Relaxed surfaces of Mg3Al14O24 (P-3m1)

Miller indices refer to the conventional cell with roughly a = 5.7 Å, c = 13.8 Å. A slab's termination, or an adsorbate's site, needn't be the most stable one. Unless it was free, the lattice is the bulk crystal's, which may come from another functional.

A (10-10) slab (42 Al, 9 Mg and 72 O atoms), relaxed in r2SCAN:
123
Lattice="5.6488 0 0 0 13.8973 0 0 0 29.0894" pbc="T T F"
O 1.397 4.001 7.166
O 4.298 4.003 7.168
Al 0.023 3.36 7.884
Al 2.848 3.546 7.903
Mg 0.02 6.502 7.917
O 0.023 1.562 8.012
O 2.848 1.646 8.046
O 0.021 8.601 8.056
O 2.844 8.267 8.21
O 1.416 13.057 8.647
O 4.281 13.056 8.647
Al 1.454 0.923 8.784
Al 4.242 0.922 8.783
Al 1.458 9.185 8.914
Al 4.231 9.183 8.913
O 1.395 6.052 9.126
O 4.295 6.053 9.127
Al 0.024 12.38 9.364
O 2.847 10.34 9.522
Al 2.844 6.949 9.583
Mg 2.849 12.225 9.57
O 2.846 3.793 9.666
O 0.025 10.607 9.68
O 0.022 3.592 9.756
Al 1.456 4.741 10.391
Al 4.236 4.742 10.39
O 1.344 1.159 10.511
O 4.349 1.159 10.511
O 1.568 8.341 10.497
O 4.125 8.341 10.496
Al 0.022 2.284 11.219
O 2.845 5.803 11.161
Mg 0.022 7.397 11.187
O 0.022 12.684 11.177
Al 2.847 9.313 11.336
O 0.021 5.502 11.392
O 2.847 12.834 11.411
Al 0.023 10.939 11.524
Al 1.457 0.068 11.988
Al 4.236 0.068 11.988
O 1.344 3.466 12.059
O 4.348 3.465 12.059
O 1.569 10.47 12.211
O 4.125 10.47 12.21
O 0.022 0.985 12.649
Al 2.846 2.878 12.842
O 2.846 1.106 12.875
Al 0.022 4.562 12.948
Mg 2.846 6.463 12.93
O 0.022 8.175 13.037
O 2.847 8.423 12.968
Al 2.847 11.718 13.009
O 1.573 12.919 13.601
O 4.12 12.919 13.601
O 1.299 5.743 13.823
O 4.393 5.743 13.823
Al 1.4 9.287 13.802
Al 4.293 9.287 13.801
Mg 0.022 0 14.545
Al 2.846 0 14.545
Al 0.022 6.949 14.545
O 0.022 10.227 14.528
O 2.847 10.466 14.496
O 2.847 3.432 14.594
O 0.022 3.67 14.562
Al 1.4 4.61 15.288
Al 4.293 4.61 15.288
O 1.299 8.154 15.267
O 4.393 8.154 15.266
O 1.573 0.979 15.489
O 4.12 0.979 15.488
Al 2.847 2.179 16.08
O 2.847 5.474 16.121
O 0.022 5.722 16.052
Al 0.022 9.336 16.142
Mg 2.846 7.434 16.16
Al 2.846 11.019 16.247
O 2.846 12.791 16.215
O 0.022 12.913 16.441
O 1.569 3.427 16.879
O 4.125 3.427 16.879
O 1.344 10.432 17.03
O 4.348 10.432 17.03
Al 1.457 13.829 17.101
Al 4.236 13.829 17.101
Al 0.023 2.959 17.566
O 2.847 1.064 17.678
O 0.021 8.396 17.697
Al 2.847 4.584 17.753
O 0.022 1.213 17.912
Mg 0.022 6.5 17.903
O 2.845 8.095 17.929
Al 0.022 11.613 17.871
O 1.568 5.557 18.593
O 4.125 5.556 18.593
O 1.344 12.738 18.578
O 4.349 12.738 18.578
Al 1.456 9.156 18.699
Al 4.236 9.155 18.699
O 0.022 10.305 19.334
O 0.025 3.291 19.41
O 2.846 10.104 19.423
Mg 2.849 1.673 19.519
Al 2.844 6.948 19.506
O 2.847 3.557 19.567
Al 0.024 1.518 19.725
O 1.395 7.846 19.963
O 4.295 7.844 19.963
Al 1.458 4.712 20.175
Al 4.231 4.714 20.177
Al 1.454 12.975 20.306
Al 4.242 12.975 20.306
O 1.416 0.841 20.442
O 4.281 0.841 20.443
O 2.844 5.63 20.88
O 0.021 5.296 21.033
O 2.848 12.251 21.043
O 0.023 12.335 21.077
Mg 0.02 7.395 21.173
Al 2.848 10.351 21.186
Al 0.023 10.537 21.206
O 1.397 9.896 21.923
O 4.298 9.894 21.922

A (01-12) slab (42 Al, 9 Mg and 72 O atoms), relaxed in r2SCAN with the first 59 atoms held:
123
Lattice="5.6488 0 0 0 16.9959 0 0 0 26.6857" pbc="T T F"
O 2.824 5.823 11.226
O 2.824 8.357 11.248
O 2.824 11.582 11.16
O 2.824 0.034 11.313
Al 1.412 1.408 11.343
Al 4.237 1.408 11.343
O 2.824 2.609 11.291
Al 1.372 12.798 11.33
Al 4.276 12.798 11.33
O 2.824 14.122 11.252
O 0 0.207 11.395
O 0 2.782 11.373
O 0 5.69 11.434
Al 1.452 7.015 11.356
Al 4.197 7.015 11.356
O 0 11.455 11.438
O 0 8.23 11.525
O 0 13.989 11.46
Mg 2.824 9.98 12.288
Al 2.824 15.599 12.32
O 1.268 1.471 13.191
O 4.38 1.471 13.191
O 1.279 12.73 13.249
O 4.37 12.73 13.249
Al 0 0.088 13.27
Al 0 2.816 13.343
Mg 2.824 2.816 13.343
O 1.331 7.018 13.319
O 4.317 7.018 13.319
Al 0 11.314 13.343
Al 0 14.166 13.273
Al 0 5.545 13.416
Al 0 8.462 13.413
O 1.279 9.898 13.437
O 4.37 9.898 13.437
O 1.331 15.611 13.367
O 4.317 15.611 13.367
O 1.268 4.161 13.495
O 4.38 4.161 13.495
Al 2.824 7.029 14.366
Mg 2.824 12.649 14.398
O 0 8.64 15.226
O 0 11.174 15.248
O 0 14.398 15.16
O 0 2.851 15.313
Al 1.412 4.224 15.343
Al 4.237 4.224 15.343
O 0 5.426 15.291
Al 1.452 15.614 15.33
Al 4.197 15.614 15.33
O 0 16.938 15.252
O 2.824 3.023 15.395
O 2.824 5.598 15.373
O 2.824 8.507 15.434
Al 1.372 9.831 15.356
Al 4.276 9.831 15.356
O 2.824 14.271 15.438
O 2.824 11.046 15.526
O 2.824 16.805 15.46
O 0 8.874 7.118
O 2.824 8.725 7.429
O 2.824 11.19 7.445
O 0 11.291 7.412
Al 1.416 9.968 7.463
Al 4.232 9.968 7.463
Mg 0 7.322 8.24
Al 0 12.659 8.455
O 1.604 15.655 9.058
O 4.044 15.655 9.058
O 1.549 4.2 9.329
O 4.1 4.2 9.329
O 1.555 7.01 9.341
O 4.094 7.01 9.341
Al 2.824 8.443 9.293
O 1.549 9.92 9.317
O 4.1 9.92 9.317
Al 2.824 11.337 9.3
O 1.532 12.862 9.335
O 4.117 12.862 9.335
O 1.574 1.337 9.42
O 4.075 1.337 9.42
Al 2.824 14.393 9.392
Mg 0 16.701 9.44
Al 2.824 16.973 9.391
Al 2.824 2.813 9.526
Al 2.824 5.534 9.522
Al 0 4.215 10.326
Mg 0 9.823 10.471
Mg 0 12.762 16.312
Al 0 1.44 16.42
Al 2.824 0.082 17.181
Al 2.824 2.829 17.182
O 1.568 4.224 17.229
O 4.081 4.224 17.229
O 1.554 1.413 17.348
O 4.094 1.413 17.348
O 1.492 9.835 17.293
O 4.157 9.835 17.293
O 1.546 15.629 17.307
O 4.103 15.629 17.307
Al 2.824 8.328 17.432
Al 2.824 11.24 17.428
O 1.573 12.751 17.359
O 4.076 12.751 17.359
Al 2.824 14.164 17.437
Mg 0 5.628 17.454
O 1.552 6.963 17.454
O 4.097 6.963 17.454
Al 2.824 5.602 17.558
Al 0 9.823 18.425
Mg 0 15.322 18.465
O 0 11.4 19.213
O 2.824 11.483 19.248
Al 1.399 12.659 19.23
Al 4.25 12.659 19.23
Al 1.38 7.094 19.328
Al 4.269 7.094 19.328
O 2.824 8.284 19.29
O 2.824 13.941 19.262
O 2.824 5.872 19.405
O 0 8.403 19.409
O 0 5.972 19.473
O 0 13.795 19.569

A (01-13) slab (56 Al, 12 Mg and 96 O atoms), relaxed in r2SCAN with the first 62 atoms held:
164
Lattice="5.6488 0 0 -2.8244 20.2119 0 0 0 27.7746" pbc="T T F"
Al 2.824 5.548 11.529
O 1.493 4.114 11.723
O 4.156 4.114 11.723
Mg 0 9.847 11.666
O 2.824 14.22 11.654
O 0 14.131 11.884
Al -1.372 12.938 11.992
Al 1.372 12.938 11.992
Al 2.824 2.689 12.109
O 2.824 11.712 12.067
O 0 11.643 12.364
Al 2.824 15.88 12.409
O 1.556 1.348 12.46
O 4.093 1.348 12.46
Mg 0 0 12.578
Al 2.824 0 12.578
Al 0 4.332 12.746
O -1.268 18.864 12.695
O 1.268 18.864 12.695
O 2.824 8.569 12.791
Al 0 17.523 13.046
O 0 8.499 13.088
Al 1.452 7.274 13.163
Al 4.197 7.274 13.163
O 2.824 6.081 13.271
O -1.331 16.098 13.432
O 1.331 16.098 13.432
O 0 5.992 13.501
Mg 2.824 10.365 13.49
Al 0 14.664 13.627
O -1.279 13.251 13.887
O 1.279 13.251 13.887
O 2.824 2.943 13.971
O 0 3.129 14.017
Al 1.412 1.776 14.259
Al 4.237 1.776 14.259
Al 0 11.882 14.259
O 2.824 0.424 14.502
O 0 0.609 14.548
O -1.279 10.513 14.632
O 1.279 10.513 14.632
Al 0 9.1 14.892
Mg 2.824 13.399 15.029
O 0 17.772 15.018
O 1.331 7.666 15.086
O 4.317 7.666 15.086
O 2.824 17.683 15.248
O 0 15.265 15.431
Al -1.452 16.49 15.356
Al 1.452 16.49 15.356
Al 0 6.241 15.473
O 2.824 15.195 15.728
O 1.268 4.9 15.824
O 4.38 4.9 15.824
Al 0 19.432 15.773
Al 0 3.552 15.941
Mg 2.824 3.552 15.941
O 1.268 2.204 16.058
O 4.38 2.204 16.058
Al 2.824 7.884 16.11
O 0 12.121 16.155
Al 0 0.863 16.409
O 1.039 5.817 6.99
O -0.004 15.89 7.187
O 2.821 15.974 7.221
Al 0.253 4.47 7.645
Al -1.378 14.819 7.551
Al 1.371 14.819 7.551
O -0.003 13.525 7.727
O 2.821 13.661 7.828
O 4.505 3.371 7.887
O 1.362 3.158 8.046
Mg 2.421 6.256 8.19
Al 0.021 1.908 8.4
O 1.253 0.528 8.475
O 4.39 0.577 8.461
O 2.818 10.492 8.504
O -0.008 10.657 8.517
O -0.011 8.232 8.728
Al 1.354 9.423 8.779
Al 4.275 9.418 8.778
Al 2.815 19.476 8.878
O 2.805 8.05 8.956
Al -0.003 12.354 8.993
Al 2.821 16.653 8.98
O 1.573 18.032 9.048
Mg -0.005 16.659 9.099
O -1.582 18.023 9.052
Al 2.821 0.773 9.308
O -1.556 15.321 9.354
O 1.549 15.324 9.354
O 0.047 4.991 9.454
Al 4.268 3.72 9.739
O 2.834 4.979 9.706
Al 2.821 14.011 9.666
Al 1.41 3.64 9.837
Mg -0.042 6.805 10.048
O -0.028 2.542 10.085
O -1.497 12.547 10.09
O 1.492 12.547 10.09
O 2.842 2.428 10.195
Al 2.822 11.149 10.241
O 1.578 9.698 10.601
O 4.062 9.692 10.601
O 2.82 19.577 10.686
O -0.001 19.775 10.652
Al 2.815 8.298 10.878
Al -1.417 18.397 10.875
Al 1.412 18.396 10.877
O 2.821 17.103 11.186
O -0.002 17.247 11.194
O 1.52 6.965 11.283
O 4.108 6.969 11.294
Al -1.369 10.818 16.474
Al 1.38 10.821 16.475
O 2.836 12.039 16.481
O 0.006 9.643 16.666
Mg 0.016 13.914 16.795
O -1.453 19.596 16.839
O 1.543 19.601 16.791
O 2.829 9.54 16.863
Al 2.906 18.256 16.945
O -1.587 16.779 17.244
O -0.018 6.534 17.357
O 2.816 6.712 17.41
O 1.553 16.808 17.415
Al 1.362 5.34 17.631
Al 4.235 5.342 17.629
Al 2.818 15.421 17.573
O -0.056 4.012 17.91
O 2.795 4.21 17.882
O 1.589 14.032 17.948
O -1.541 14.075 17.959
Al 2.854 12.611 18.265
O -0.065 1.119 18.437
Mg -0.168 16.937 18.408
O -1.519 11.179 18.516
O 1.551 11.184 18.519
Al 1.459 20.006 18.572
O 2.906 0.882 18.652
Al 2.831 9.676 18.751
O 2.938 18.81 18.914
Al -1.216 19.873 19.127
Al -0.144 2.784 19.203
Mg 0.005 7.414 19.174
O 0.318 18.635 19.228
Al 2.816 7.153 19.255
O 1.605 8.514 19.326
O 4.044 8.495 19.324
Al 0.015 11.453 19.422
O 1.54 5.838 19.487
O 4.04 5.786 19.509
O 2.845 15.669 19.622
Al 2.754 4.388 19.67
Al 1.415 14.317 19.749
Mg 1.929 17.389 19.723
Al -1.354 14.377 19.762
O 0.087 15.58 19.854
O 1.407 3.15 20.05
O 0.018 13.109 20.049
O 2.863 13.236 20.044
Al 2.531 1.785 20.14
O 3.94 2.965 20.134
O 1.629 0.424 20.731
